Relaxed structures from a DFT study of gaseous Y(NH2); name: amidoyttrium

They can include metastable forms and fragments. An ion may have rearranged or come apart. Learned potentials proposed many of the starting structures.

The neutral form of Y(NH2) (2 H, 1 N and 1 Y atoms, singlet), relaxed in ωB97X-D3(BJ):
4
pbc="F F F"
Y 0.48 -0.892 1.554
N -0.055 0.104 -0.186
H 0.247 -0.121 -1.128
H -0.672 0.909 -0.241

The cation of Y(NH2) (2 H, 1 N and 1 Y atoms, charge +1, doublet), relaxed in ωB97X-D3(BJ):
4
pbc="F F F"
Y 0.476 -0.878 1.515
N -0.053 0.098 -0.17
H 0.259 -0.114 -1.114
H -0.682 0.894 -0.231
